Relaxed point defects in Zr4BN3 (Pm-3m)

Each is one defect in a periodic cell, named by the atoms that it adds and removes. Nearby atoms may have rearranged, and its site needn't be the most stable one. Unless it was free, the lattice is the bulk crystal's, which may come from another functional.

Sn in place of one Zr atom (B9N27SnZr35), relaxed in PBEsol:
72
Lattice="0 -4.6192 -9.2383 -9.2383 0 4.6192 -4.6192 9.2383 0" pbc="T T T"
N -4.6 -4.61 -6.933
Zr -4.584 -2.307 -6.927
B -2.246 -2.312 -6.926
N -4.599 -0.016 -6.928
Zr -2.274 0.013 -6.927
B -6.931 2.304 -6.928
Zr -4.614 2.27 -6.928
N -4.619 4.548 -6.924
Zr -6.903 4.6 -6.926
N -9.232 -2.306 -4.689
Zr -9.233 0.037 -4.661
Zr -6.944 -2.309 -4.639
N -4.616 -2.307 -4.618
Zr -2.288 -2.307 -4.596
N -11.535 -0.003 -4.614
N -6.928 -0.004 -4.619
Zr -4.614 0.007 -4.61
N -2.304 -0.005 -4.622
Zr -11.538 2.314 -4.612
N -9.235 2.317 -4.617
Zr -6.925 2.312 -4.618
N -4.616 2.305 -4.619
Zr -2.313 2.309 -4.624
N -11.546 4.628 -4.614
Zr -9.236 4.616 -4.626
N -6.922 4.627 -4.616
Zr -4.617 4.586 -4.575
N -4.618 6.928 -4.546
Sn -9.235 -2.308 -2.308
B -6.986 -2.304 -2.31
Zr -4.647 -2.308 -2.308
Zr -6.947 0.023 -2.309
N -4.631 -0.006 -2.303
Zr -2.306 0 -2.31
N -9.232 0.076 -2.312
B -11.544 2.312 -2.308
B -6.92 2.319 -2.308
Zr -4.616 2.312 -2.306
B -2.309 2.309 -2.312
Zr -9.236 2.353 -2.308
Zr -11.576 4.61 -2.308
N -9.252 4.639 -2.308
Zr -6.925 4.63 -2.306
N -4.618 4.62 -2.299
B -6.944 6.931 -2.303
Zr -4.621 6.925 -2.271
Zr -9.234 0.033 0.041
N -6.927 0.003 -0.002
Zr -4.616 0.002 0.001
N -2.305 0 0.004
N -9.231 2.323 -0.014
Zr -6.918 2.313 -0.003
N -4.598 2.309 0.009
Zr -2.282 2.307 -0.018
N -11.554 4.627 -0.003
Zr -9.242 4.624 0.011
N -6.926 4.621 0.001
Zr -4.608 4.617 -0.008
Zr -11.568 6.936 0.02
N -9.253 6.933 -0.007
Zr -6.932 6.93 0.006
N -4.619 6.919 0.016
Zr -4.616 9.21 -0.038
N -9.235 0.002 2.311
Zr -6.926 0.003 2.312
Zr -9.229 2.318 2.273
B -6.907 2.311 2.306
Zr -11.544 4.621 2.311
N -9.233 4.622 2.301
Zr -6.925 4.613 2.308
B -11.542 6.933 2.315
Zr -9.234 6.931 2.309

Sn in place of one B atom (B8N27SnZr36), relaxed in PBEsol:
72
Lattice="0 -4.6192 -9.2383 -9.2383 0 4.6192 -4.6192 9.2383 0" pbc="T T T"
N -2.308 -0.011 -9.229
Zr -4.641 -2.31 -6.954
B -2.384 -2.324 -6.933
N -4.629 -0.006 -6.929
Zr -2.333 -0.023 -6.925
B -6.927 2.313 -6.926
Zr -4.627 2.29 -6.924
Zr -6.947 4.609 -6.928
N -4.641 4.596 -6.922
Zr -6.933 -2.303 -4.83
N -9.26 -2.313 -4.643
N -4.605 -2.307 -4.639
Zr -2.306 -2.308 -4.618
Zr -9.225 -0.014 -4.602
N -6.93 0.027 -4.644
Zr -4.633 -0.014 -4.608
N -2.306 -0.004 -4.613
Zr -11.542 2.285 -4.593
N -9.23 2.313 -4.612
Zr -6.925 2.334 -4.63
N -4.616 2.311 -4.618
Zr -2.306 2.289 -4.606
Zr -13.838 4.63 -4.602
N -11.544 4.601 -4.628
Zr -9.252 4.639 -4.6
N -6.927 4.627 -4.622
Zr -4.599 4.637 -4.626
N -4.626 6.931 -4.597
Zr -9.447 -2.315 -2.314
Sn -6.925 -2.308 -2.308
N -9.255 0.012 -2.308
N -4.59 0.028 -2.313
Zr -2.283 0.014 -2.308
Zr -6.921 0.214 -2.315
B -11.55 2.234 -2.292
Zr -9.235 2.312 -2.309
Zr -4.605 2.333 -2.312
B -2.305 2.31 -2.31
B -6.92 2.389 -2.324
Zr -11.551 4.409 -2.302
N -9.214 4.611 -2.308
Zr -6.898 4.646 -2.311
N -4.602 4.629 -2.306
Zr -9.023 6.937 -2.303
B -6.847 6.947 -2.303
Zr -4.591 6.933 -2.281
Zr -9.216 -0.016 -0.016
N -6.925 0.023 0.012
Zr -4.631 -0.007 -0.016
N -2.307 0.002 0.001
N -9.239 2.31 -0.005
Zr -6.928 2.339 -0.024
N -4.623 2.313 -0.012
Zr -2.328 2.308 -0.01
N -11.539 4.596 0.027
Zr -9.243 4.638 -0.014
N -6.924 4.634 -0.006
Zr -4.616 4.621 0.001
N -9.209 6.936 0.027
Zr -6.903 6.934 0.012
N -4.608 6.928 0.015
Zr -11.539 6.925 0.213
B -6.941 2.317 2.233
N -9.229 0.006 2.309
Zr -6.926 0.002 2.311
Zr -9.247 2.312 2.288
Zr -11.541 4.61 2.333
N -9.235 4.621 2.31
Zr -6.929 4.632 2.289
Zr -9.223 6.931 2.333
N -9.241 9.236 2.311
B -11.528 6.925 2.389

Sn in place of one N atom (B9N26SnZr36), relaxed in PBEsol:
72
Lattice="0 -4.6192 -9.2383 -9.2383 0 4.6192 -4.6192 9.2383 0" pbc="T T T"
Zr -4.619 -2.313 -6.92
B -2.307 -2.31 -6.925
N -4.615 0.002 -6.928
Zr -2.307 -0.012 -6.897
B -6.925 2.314 -6.93
Zr -4.612 2.317 -6.935
Zr -6.925 4.621 -6.927
N -4.632 4.619 -6.892
N -9.268 -2.278 -4.62
N -4.583 -2.262 -4.619
Zr -2.271 -2.29 -4.617
Zr -6.918 -2.048 -4.626
Zr -9.234 0.002 -4.618
Zr -4.581 0.021 -4.628
N -2.309 0.003 -4.616
N -6.914 0.087 -4.628
Zr -11.552 2.053 -4.61
N -9.202 2.281 -4.616
Zr -6.891 2.313 -4.621
N -4.598 2.315 -4.613
Zr -2.297 2.284 -4.604
Sn -11.544 4.621 -4.618
Zr -8.952 4.631 -4.621
N -6.815 4.629 -4.609
Zr -4.634 4.626 -4.599
Zr -9.232 -2.316 -2.324
B -6.923 -2.301 -2.31
N -9.236 0.002 -2.318
Zr -6.927 0.016 -2.299
N -4.627 0.007 -2.326
Zr -2.333 -0.002 -2.329
B -11.542 2.301 -2.296
Zr -9.232 2.32 -2.316
B -6.923 2.318 -2.314
Zr -4.616 2.312 -2.308
B -2.309 2.305 -2.303
N -9.2 4.623 -2.266
Zr -6.898 4.625 -2.288
N -4.604 4.616 -2.29
Zr -9.236 6.922 -2.321
B -6.925 6.931 -2.308
Zr -4.615 6.94 -2.296
Zr -11.533 4.616 -2.048
N -6.942 0.009 -0.084
N -9.223 -2.3 0.002
Zr -9.274 -0.001 -0.023
Zr -4.598 -0.004 -0.017
N -2.416 -0.005 -0.008
Zr -0.28 -0.01 0.005
N -9.235 2.311 0.001
Zr -6.935 2.339 -0.013
N -4.633 2.308 -0.004
Zr -2.34 2.31 0.004
N -2.318 4.536 0.011
Zr -9.195 4.624 0.025
N -6.923 4.62 -0.001
Zr -4.651 4.603 0.012
Zr -11.544 6.931 0.001
N -9.247 6.923 0
Zr -6.96 6.913 0
N -4.648 6.885 0.003
N -11.527 4.614 0.087
Zr -6.937 0.007 2.05
N -9.27 0 2.268
N -4.6 0.004 2.275
Zr -9.238 2.303 2.319
B -6.928 2.322 2.299
Zr -11.543 4.607 2.302
N -9.234 4.621 2.32
Zr -6.925 4.635 2.28
B -11.547 6.924 2.312
Zr -9.238 6.939 2.326
